Relaxed structures from a DFT study of the 180° domain wall on (11-20) in wurtzite Al0.542Sc0.458N

They can include metastable forms and reference structures, such as a clean host or a free molecule. Learned potentials proposed many of the starting structures, and made any amorphous part.

The alloy with the wall at one place (Al65N120Sc55), relaxed in r2SCAN+rVV10:
240
Lattice="9.7841 0 0 0 11.5954 0 -0.0021 2.7651 25.1301" pbc="T T T"
N 0.176 4.951 0.621
N 5.096 5.17 0.737
N 0.316 10.779 0.672
N 2.855 2.966 0.819
Sc 2.345 4.963 0.828
Al 7.113 5.07 0.842
Al 9.632 8.966 0.785
Sc 7.267 10.922 0.828
Sc 4.94 3.118 0.875
Al 9.44 3.16 0.858
Al 4.694 9.012 0.915
N 7.743 8.971 0.892
Al 2.27 10.881 0.886
N 7.429 3.211 1.03
N 2.771 9.062 1.011
N 5.13 10.856 1.023
Sc 9.768 0.394 2.373
N 0.41 2.425 2.389
Sc 9.701 6.003 2.43
N 0.257 8.063 2.389
N 5.215 8.079 2.438
N 2.632 0.309 2.488
Al 4.609 0.281 2.546
N 7.723 0.501 2.47
Al 2.283 2.231 2.453
N 7.56 5.884 2.491
Sc 4.729 6.088 2.507
Al 2.174 8.063 2.514
N 2.561 6.146 2.596
Sc 7.285 7.963 2.575
N 5.177 2.077 2.686
Al 7.082 2.239 2.658
N 5.248 4.838 4.07
Al 7.131 4.977 4.119
N 2.52 9.058 4.149
N 0.288 10.979 4.131
Al 2.204 10.974 4.119
Al 4.63 3.076 4.189
N 2.683 3.172 4.152
Al 2.223 5.105 4.192
Sc 4.699 9.058 4.163
Sc 7.231 11.004 4.17
N 5.122 11.072 4.161
N 7.623 3.13 4.27
Sc 9.72 3.206 4.254
N 0.331 5.228 4.305
Sc 9.746 8.957 4.277
N 7.625 8.969 4.366
N 7.523 6.087 5.696
N 2.714 11.946 5.67
Al 4.644 11.963 5.742
Al 2.282 2.198 5.843
N 5.161 2.206 5.814
N 2.808 5.919 5.755
Sc 4.883 5.919 5.782
N 5.203 7.957 5.831
Al 7.083 2.187 5.87
Al 9.473 6.058 5.855
Al 7.133 7.983 5.877
Sc 9.687 11.895 5.909
N 0.429 2.268 6.029
Sc 2.314 7.904 5.953
N 7.6 11.956 5.951
N 0.21 7.86 6.114
N 5.11 10.991 7.311
Al 4.676 3.08 7.437
N 0.082 5.003 7.397
Al 7.076 10.952 7.444
N 2.804 2.98 7.502
N 7.69 2.982 7.482
N 5.144 4.903 7.542
Sc 2.273 4.979 7.488
Sc 7.282 5.012 7.535
N 0.334 10.688 7.511
Sc 2.427 10.848 7.489
Al 9.567 3.128 7.556
Sc 4.898 8.938 7.603
Al 9.476 8.921 7.621
N 7.493 8.972 7.589
N 2.823 8.822 7.736
N 5.21 2.234 8.984
Al 7.112 2.213 9.081
N 7.463 11.909 9.055
Sc 9.732 11.887 9.141
Al 2.279 2.215 9.163
N 0.367 2.362 9.206
Sc 4.768 6.083 9.216
Sc 9.757 6.082 9.19
Sc 4.9 11.876 9.172
N 2.675 11.969 9.223
N 2.466 6.071 9.315
N 7.536 6.12 9.276
Al 2.168 7.97 9.276
Al 7.155 7.956 9.294
N 0.208 8.13 9.25
N 5.231 8.049 9.406
N 7.192 3.262 10.694
Sc 5.046 3.156 10.807
Sc 7.531 10.804 10.843
Al 0.453 3.197 10.92
N 2.443 3.187 10.913
N 9.67 4.96 10.905
Al 7.734 5.068 10.853
Sc 2.716 10.815 10.949
N 9.724 10.781 10.864
Al 2.752 5.109 10.975
N 4.636 5.122 10.958
N 2.252 8.78 10.965
N 7.249 8.793 10.972
Al 0.327 8.943 10.963
Al 5.315 8.939 11.04
N 4.946 10.796 11.034
N 7.316 6.052 12.437
N 4.76 1.993 12.526
Al 2.829 2.181 12.545
Sc 7.616 2.295 12.514
Al 7.758 7.925 12.535
N 7.268 11.887 12.546
N 9.725 2.366 12.564
Sc 0.305 6.032 12.596
Sc 5.168 6.139 12.606
Al 2.802 7.972 12.558
N 9.629 8.076 12.593
N 4.677 8.159 12.605
Al 5.328 11.803 12.598
Sc 0.225 11.882 12.58
N 2.31 11.983 12.585
N 2.46 6.033 12.661
N 7.151 8.792 14.094
N 2.262 8.922 14.098
Al 0.446 3.15 14.245
N 2.443 3.139 14.217
Sc 7.575 4.99 14.243
Al 0.373 8.945 14.208
Al 5.279 8.92 14.205
Sc 5.071 3.031 14.319
N 9.66 4.925 14.256
Al 2.883 5.04 14.288
N 9.64 10.745 14.258
Sc 7.528 10.817 14.268
Sc 2.812 10.933 14.265
N 5.016 10.891 14.311
N 7.119 2.985 14.409
N 4.812 5.096 14.379
Sc 2.709 7.894 15.845
N 4.86 7.906 15.78
Al 2.795 2.204 15.93
N 9.605 2.347 15.894
N 2.418 5.855 15.938
Al 5.259 6.035 15.939
N 7.182 6.05 15.929
N 0.017 8.05 15.917
Sc 7.654 8.016 15.943
Sc 0.178 11.873 15.939
N 2.237 12.009 15.927
Al 7.708 2.165 15.997
Sc 0.318 5.947 15.955
Al 5.346 11.858 16.008
N 4.692 2.052 16.087
N 7.315 11.864 16.112
N 2.255 3.259 17.396
Al 0.366 3.191 17.514
N 4.718 10.91 17.488
N 7.146 2.932 17.636
Al 5.261 3.065 17.583
Al 2.907 5.028 17.584
N 4.871 5.022 17.599
Sc 7.512 4.99 17.625
N 9.572 4.952 17.647
Al 0.397 8.871 17.643
Sc 5.158 8.906 17.589
N 9.744 10.707 17.649
Sc 2.634 10.848 17.61
N 2.321 8.78 17.679
Al 7.789 10.839 17.667
N 7.245 9.031 17.774
N 4.67 2.259 19.142
Al 7.789 2.131 19.224
Sc 2.609 2.217 19.166
N 9.761 2.284 19.209
Al 2.796 7.848 19.245
N 4.663 7.778 19.223
Sc 5.187 11.876 19.237
N 7.408 11.87 19.193
N 2.406 5.949 19.271
Sc 0.294 5.983 19.325
Al 5.255 6.028 19.256
N 7.181 6.18 19.273
Al 7.733 7.994 19.322
N 9.641 8.057 19.294
Sc 0.242 11.773 19.397
N 2.377 11.753 19.437
N 2.354 8.89 20.796
N 7.248 2.882 20.883
Al 0.365 3.137 20.907
Sc 5.143 3.052 20.944
N 2.302 3.283 20.896
Sc 7.524 4.992 20.941
Al 2.882 5.066 20.944
N 4.854 5.182 20.946
Al 0.403 8.912 20.923
Al 2.858 10.745 20.948
N 9.579 4.896 21.009
N 7.21 8.704 21.003
Sc 5.139 8.752 20.976
N 4.811 10.805 21.035
Sc 7.56 10.751 20.955
N 9.621 10.697 21.108
N 2.226 11.582 22.494
N 4.591 13.457 22.526
Sc 2.551 13.619 22.525
Al 7.769 13.639 22.524
Al 5.306 6.049 22.619
Sc 2.655 7.816 22.596
Al 7.777 7.899 22.614
N 9.732 7.986 22.562
Al 0.356 11.646 22.629
Al 5.255 11.732 22.638
N 7.155 11.87 22.604
N -0.001 13.647 22.565
N 2.329 5.75 22.656
N 7.252 6.096 22.656
Sc 0.223 5.87 22.757
N 4.726 7.824 22.769
N 7.116 2.882 24.056
N 4.905 4.959 24.104
Sc 4.985 2.886 24.239
Al 0.334 8.847 24.225
Al 5.278 8.843 24.246
Al 0.411 3.02 24.268
Al 2.92 4.908 24.253
Sc 7.419 4.882 24.311
N 7.226 8.688 24.262
N 2.251 8.826 24.279
N 0.006 10.744 24.282
Sc 7.541 10.747 24.279
Sc 2.674 10.774 24.309
N 4.93 10.779 24.315
N 2.439 3.06 24.383
N 9.553 4.772 24.477

The alloy with the wall at one place (Al65N120Sc55), relaxed in r2SCAN+rVV10:
240
Lattice="9.7841 0 0 0 11.5954 0 -0.0021 2.7651 25.1301" pbc="T T T"
N 0.175 4.951 0.628
N 5.095 5.17 0.743
N 0.315 10.78 0.679
N 2.855 2.967 0.824
Sc 2.346 4.964 0.833
Al 7.113 5.071 0.847
Al 9.631 8.967 0.792
Sc 7.265 10.924 0.836
Sc 4.939 3.118 0.88
Al 9.44 3.16 0.861
Al 4.694 9.014 0.921
N 7.742 8.973 0.899
Al 2.27 10.883 0.892
N 7.429 3.211 1.035
N 2.771 9.064 1.018
N 5.129 10.858 1.031
Sc 9.768 0.395 2.381
N 0.412 2.424 2.392
Sc 9.703 6.006 2.436
N 0.258 8.066 2.396
N 5.217 8.081 2.446
N 2.633 0.311 2.495
N 7.723 0.502 2.48
Al 2.286 2.233 2.46
N 7.561 5.886 2.495
Sc 4.731 6.09 2.513
Al 2.176 8.066 2.521
Al 4.611 0.283 2.555
N 2.563 6.149 2.601
Sc 7.288 7.965 2.583
N 5.177 2.08 2.695
Al 7.082 2.24 2.664
N 5.251 4.842 4.079
Al 7.134 4.978 4.123
N 0.288 10.983 4.143
Al 2.205 10.979 4.126
Al 4.631 3.081 4.199
N 2.686 3.177 4.158
Al 2.226 5.108 4.199
N 2.524 9.063 4.156
Sc 4.704 9.063 4.17
Sc 7.236 11.007 4.183
N 5.127 11.077 4.172
N 7.623 3.13 4.274
Sc 9.722 3.208 4.254
N 0.335 5.229 4.31
Sc 9.753 8.96 4.285
N 7.632 8.972 4.373
N 7.532 6.09 5.698
N 2.717 11.951 5.676
N 5.155 2.214 5.832
N 2.812 5.923 5.76
Sc 4.885 5.928 5.788
N 5.213 7.966 5.84
Al 4.648 11.968 5.753
Al 2.292 2.206 5.857
Al 7.078 2.19 5.873
Al 9.484 6.058 5.862
Al 7.144 7.988 5.886
Sc 9.685 11.903 5.919
N 0.44 2.274 6.024
Sc 2.331 7.908 5.962
N 7.599 11.959 5.969
N 0.227 7.857 6.119
N 5.116 11.003 7.329
N 0.087 5.006 7.41
N 2.806 2.989 7.526
N 7.692 2.984 7.471
Al 4.686 3.093 7.468
Al 9.565 3.127 7.539
Sc 2.279 4.989 7.5
Sc 7.278 5.014 7.528
N 0.327 10.688 7.517
Sc 2.414 10.851 7.483
Al 7.076 10.954 7.466
N 5.146 4.922 7.552
Sc 4.919 8.949 7.615
Al 9.508 8.912 7.627
N 7.519 8.971 7.592
N 2.85 8.826 7.746
N 5.287 2.271 9.02
Al 7.159 2.212 9.092
N 7.462 11.882 9.102
Al 2.213 2.245 9.193
N 0.32 2.337 9.197
Sc 4.744 6.085 9.236
Sc 9.69 6.083 9.201
Sc 9.662 11.843 9.166
Sc 4.818 11.919 9.169
N 2.677 12.006 9.186
N 2.569 6.062 9.32
N 7.559 6.142 9.262
Al 2.207 7.96 9.296
Al 7.167 7.993 9.309
N 0.308 8.121 9.26
N 5.307 8.077 9.439
N 7.639 3.262 10.66
Sc 4.788 3.119 10.819
Al 9.564 3.211 10.802
Al 7.141 5.128 10.816
N 0.317 10.739 10.825
N 2.684 3.183 10.855
N 0.33 4.975 10.864
Al 2.211 5.047 10.924
N 5.254 5.083 10.903
N 2.776 8.717 10.921
N 7.724 8.813 10.9
Al 9.599 8.926 10.91
Sc 2.436 10.807 10.863
Sc 7.148 10.794 10.883
Al 4.642 8.905 10.971
N 4.958 10.796 11.018
N 7.481 6.082 12.429
N 5.239 1.977 12.462
Sc 7.365 2.182 12.513
Al 2.194 2.295 12.479
N 0.221 2.366 12.517
Sc 9.679 6.033 12.545
Al 2.209 7.899 12.508
Al 7.138 7.953 12.466
N 0.295 8.067 12.531
N 5.203 8.128 12.55
Sc 0.08 11.833 12.539
N 7.779 11.818 12.483
N 2.59 5.986 12.613
Sc 4.818 6.12 12.586
Al 4.65 11.835 12.576
N 2.628 12.034 12.574
N 2.348 8.885 14.111
N 7.24 8.86 14.122
N 2.405 3.147 14.226
Sc 7.438 4.983 14.24
Al 0.396 8.93 14.231
Al 5.286 8.966 14.215
Sc 7.552 10.857 14.242
Sc 5.027 2.98 14.277
Al 0.367 3.178 14.278
N 9.561 4.922 14.251
Al 2.849 5.016 14.294
N 0.004 10.747 14.286
Sc 2.665 10.911 14.321
N 4.943 10.91 14.287
N 7.108 2.956 14.42
N 4.821 5.064 14.382
N 4.88 7.908 15.769
Al 2.773 2.212 15.938
N 9.579 2.356 15.911
N 2.396 5.842 15.927
Sc 0.284 5.939 15.932
Al 5.251 6.032 15.942
N 7.166 6.057 15.936
Sc 2.73 7.875 15.851
N 0.022 8.042 15.919
Sc 7.657 8.024 15.944
Al 7.685 2.164 16.009
Sc 0.159 11.886 15.978
Al 5.316 11.853 15.989
N 2.209 12.027 15.982
N 4.67 2.049 16.077
N 7.307 11.857 16.108
N 2.241 3.266 17.403
Al 0.353 3.199 17.525
N 4.715 10.907 17.486
N 7.126 2.932 17.644
Al 5.241 3.065 17.576
Al 2.89 5.03 17.585
N 4.854 5.025 17.598
Sc 7.501 4.99 17.626
N 9.561 4.959 17.644
Al 0.397 8.866 17.647
Sc 5.158 8.903 17.591
Sc 2.63 10.845 17.632
N 2.319 8.776 17.68
N 9.727 10.697 17.667
Al 7.773 10.832 17.673
N 7.238 9.026 17.783
N 4.658 2.257 19.14
Al 7.776 2.13 19.229
Sc 2.598 2.215 19.167
N 9.749 2.285 19.213
Al 2.789 7.848 19.249
N 4.656 7.777 19.226
Sc 5.182 11.876 19.238
N 7.398 11.869 19.197
Sc 0.285 5.982 19.325
N 2.397 5.95 19.273
Al 5.246 6.027 19.259
N 7.172 6.177 19.276
Al 7.728 7.99 19.327
N 9.636 8.054 19.299
Sc 0.231 11.771 19.407
N 2.367 11.753 19.452
N 2.349 8.89 20.801
N 7.238 2.881 20.889
Al 0.358 3.136 20.912
Sc 5.133 3.05 20.943
N 2.295 3.281 20.898
Sc 7.516 4.991 20.944
Al 2.874 5.065 20.946
N 4.847 5.181 20.949
Al 0.397 8.911 20.928
N 9.572 4.894 21.012
N 7.205 8.703 21.009
Sc 5.133 8.75 20.979
Al 2.854 10.744 20.958
Sc 7.551 10.75 20.96
N 4.808 10.804 21.039
N 9.613 10.696 21.116
N 2.222 11.582 22.503
N 4.587 13.457 22.53
Sc 2.547 13.619 22.529
Al 7.763 13.638 22.53
Al 5.301 6.048 22.622
Sc 2.651 7.815 22.601
Al 7.773 7.898 22.619
N 9.728 7.985 22.568
Al 0.351 11.645 22.637
Al 5.251 11.732 22.643
N 7.15 11.869 22.611
N 9.778 13.646 22.57
N 2.325 5.749 22.66
N 7.248 6.095 22.659
Sc 0.219 5.868 22.759
N 4.722 7.824 22.774
N 7.113 2.881 24.063
N 4.903 4.958 24.109
Sc 4.983 2.886 24.244
Al 0.332 8.847 24.231
Al 0.408 3.02 24.274
Al 2.917 4.908 24.257
Sc 7.416 4.882 24.315
N 7.224 8.688 24.267
N 2.248 8.825 24.285
Al 5.276 8.842 24.251
N 0.003 10.744 24.29
Sc 7.538 10.748 24.286
Sc 2.672 10.774 24.317
N 4.928 10.779 24.322
N 2.437 3.06 24.388
N 9.551 4.773 24.48

The alloy with the wall at one place (Al65N120Sc55), relaxed in r2SCAN+rVV10:
240
Lattice="9.7841 0 0 0 11.5954 0 -0.0021 2.7651 25.1301" pbc="T T T"
N 0.172 4.952 0.627
N 5.088 5.171 0.745
N 0.312 10.78 0.679
N 2.85 2.967 0.824
Sc 2.343 4.966 0.833
Al 7.107 5.072 0.849
Al 9.626 8.967 0.791
Sc 7.26 10.924 0.835
Sc 4.934 3.118 0.882
Al 9.435 3.161 0.863
Al 4.689 9.014 0.921
N 7.737 8.974 0.897
Al 2.266 10.883 0.892
N 7.423 3.212 1.036
N 2.767 9.065 1.017
N 5.123 10.86 1.03
Sc 9.764 0.395 2.38
N 0.408 2.425 2.392
Sc 9.699 6.005 2.436
N 0.254 8.066 2.395
N 5.213 8.082 2.445
N 2.629 0.311 2.495
N 7.718 0.502 2.479
Al 2.281 2.233 2.461
N 7.556 5.886 2.497
Sc 4.726 6.09 2.517
Al 2.172 8.066 2.521
Al 4.606 0.284 2.556
N 2.559 6.149 2.602
Sc 7.284 7.965 2.582
N 5.171 2.081 2.697
Al 7.076 2.24 2.665
N 5.245 4.843 4.083
Al 7.128 4.979 4.125
N 0.284 10.982 4.14
Al 2.201 10.978 4.126
Al 4.626 3.082 4.203
N 2.681 3.176 4.16
Al 2.222 5.107 4.2
N 2.52 9.062 4.156
Sc 4.7 9.063 4.172
Sc 7.232 11.005 4.182
N 5.122 11.077 4.173
N 7.617 3.13 4.274
Sc 9.717 3.207 4.255
N 0.33 5.228 4.309
Sc 9.749 8.958 4.285
N 7.628 8.971 4.372
N 7.527 6.088 5.7
N 2.712 11.95 5.676
N 5.148 2.215 5.837
N 2.809 5.921 5.761
Sc 4.88 5.928 5.795
N 5.21 7.966 5.842
Al 4.642 11.967 5.755
Al 2.286 2.205 5.86
Al 7.071 2.188 5.872
Al 9.48 6.055 5.862
Al 7.141 7.987 5.886
Sc 9.681 11.9 5.917
N 0.433 2.271 6.023
Sc 2.328 7.907 5.963
N 7.594 11.958 5.968
N 0.223 7.854 6.119
N 5.11 11.002 7.332
N 0.085 5.003 7.407
N 2.796 2.987 7.53
N 7.684 2.982 7.469
Al 4.675 3.093 7.476
Al 9.559 3.126 7.537
Sc 2.285 4.989 7.506
Sc 7.265 5.011 7.526
N 0.325 10.684 7.512
Sc 2.413 10.848 7.482
Al 7.069 10.952 7.464
N 5.134 4.924 7.566
Sc 4.915 8.946 7.62
Al 9.511 8.909 7.627
N 7.52 8.969 7.592
N 2.849 8.823 7.747
N 5.271 2.282 9.039
Al 7.143 2.216 9.086
N 7.448 11.885 9.101
Al 2.204 2.241 9.202
N 0.31 2.331 9.194
Sc 9.673 6.082 9.187
Sc 9.654 11.843 9.156
Sc 4.811 11.922 9.174
N 2.676 12.004 9.183
N 2.585 6.056 9.324
Sc 4.759 6.083 9.269
N 7.538 6.135 9.26
Al 2.222 7.951 9.301
Al 7.168 7.99 9.307
N 0.321 8.113 9.26
N 5.312 8.08 9.447
N 7.625 3.264 10.648
Sc 4.764 3.133 10.841
Al 9.549 3.205 10.793
N 0.319 4.967 10.836
Al 7.142 5.138 10.834
N 0.315 10.74 10.809
N 2.661 3.174 10.868
Al 2.195 5.035 10.907
N 2.802 8.702 10.925
N 7.743 8.805 10.889
Al 9.614 8.93 10.899
Sc 2.438 10.803 10.859
Sc 7.136 10.772 10.864
N 5.246 5.104 10.976
Al 4.667 8.895 10.994
N 4.948 10.798 11.029
N 7.603 6.099 12.398
N 5.245 1.984 12.49
Sc 7.319 2.148 12.452
Al 2.152 2.311 12.534
N 0.171 2.353 12.524
Sc 9.724 6.058 12.505
Al 2.212 7.935 12.53
Al 7.175 7.953 12.481
N 0.356 8.11 12.543
Sc 0.036 11.816 12.523
N 7.75 11.777 12.489
N 2.502 5.976 12.616
N 5.296 8.128 12.584
Al 4.597 11.849 12.589
N 2.615 12.044 12.556
Sc 4.7 6.114 12.666
N 2.822 8.85 14.044
N 7.709 8.849 14.056
N 2.678 3.139 14.168
Sc 4.9 3.088 14.23
N 0.102 4.904 14.223
Al 2.126 4.931 14.237
Sc 7.346 5.068 14.19
Al 4.717 8.944 14.164
Al 9.621 8.931 14.167
N 0.26 10.74 14.248
Sc 7.247 10.839 14.19
N 7.471 2.989 14.345
Al 9.481 3.091 14.252
Sc 2.445 10.895 14.279
N 5.003 10.903 14.271
N 5.237 5.107 14.353
Sc 2.636 7.836 15.838
N 4.948 7.896 15.776
Al 2.784 2.228 15.883
N 2.3 5.83 15.906
Al 5.341 6.049 15.943
N 0.034 8.078 15.919
N 4.728 2.083 16.032
Al 7.652 2.125 16.045
N 9.548 2.312 15.969
Sc 0.136 5.974 15.989
N 7.351 6.072 15.971
Sc 7.585 8.07 15.962
Sc 0.137 11.862 15.959
Al 5.266 11.863 15.98
N 2.211 12.049 15.978
N 7.287 11.826 16.075
N 2.257 3.261 17.377
Al 0.369 3.184 17.524
Al 2.875 5.038 17.538
N 4.698 10.929 17.483
N 7.107 2.924 17.648
Al 5.229 3.075 17.564
N 4.866 5.044 17.567
Al 0.399 8.877 17.645
Sc 5.114 8.914 17.593
Sc 2.623 10.863 17.618
N 9.555 4.929 17.69
Sc 7.503 4.972 17.668
N 2.329 8.783 17.671
N 9.711 10.699 17.663
Al 7.756 10.834 17.673
N 7.202 9.043 17.809
N 4.649 2.268 19.128
Al 7.777 2.132 19.233
Sc 2.593 2.221 19.156
N 9.751 2.283 19.22
N 4.647 7.782 19.232
Al 2.783 7.851 19.247
Sc 5.172 11.886 19.236
N 7.388 11.878 19.19
N 2.403 5.948 19.259
Sc 0.294 5.982 19.341
Al 5.233 6.034 19.258
N 7.158 6.183 19.29
Al 7.717 7.995 19.33
N 9.629 8.056 19.292
Sc 0.229 11.772 19.402
N 2.364 11.758 19.448
N 2.339 8.892 20.797
N 7.232 2.886 20.887
Al 0.357 3.137 20.913
Sc 5.125 3.053 20.937
N 2.294 3.283 20.894
Al 2.873 5.066 20.942
N 4.841 5.183 20.947
Al 0.388 8.913 20.926
N 9.569 4.896 21.022
Sc 7.511 4.995 20.953
N 7.203 8.707 21.015
Sc 5.132 8.754 20.981
Al 2.848 10.746 20.953
N 4.802 10.807 21.035
Sc 7.545 10.754 20.954
N 9.607 10.7 21.112
N 2.217 11.583 22.5
N 4.584 13.46 22.525
Sc 2.543 13.62 22.525
Al 7.758 13.641 22.528
Al 5.294 6.05 22.624
Sc 2.645 7.819 22.599
Al 7.769 7.901 22.623
N 9.723 7.987 22.568
Al 0.347 11.647 22.634
Al 5.246 11.733 22.64
N 7.146 11.871 22.606
N 9.774 13.648 22.57
N 2.322 5.752 22.658
N 7.24 6.099 22.666
Sc 0.218 5.871 22.766
N 4.716 7.826 22.775
N 7.108 2.882 24.062
N 4.897 4.959 24.109
Sc 4.978 2.886 24.242
Al 0.328 8.849 24.231
Al 0.404 3.02 24.274
Al 2.913 4.909 24.257
Sc 7.411 4.883 24.318
N 7.219 8.691 24.27
N 2.244 8.828 24.284
Al 5.271 8.844 24.253
N -0.001 10.746 24.287
Sc 7.533 10.75 24.284
Sc 2.668 10.776 24.315
N 4.923 10.782 24.32
N 2.433 3.06 24.386
N 9.546 4.772 24.483
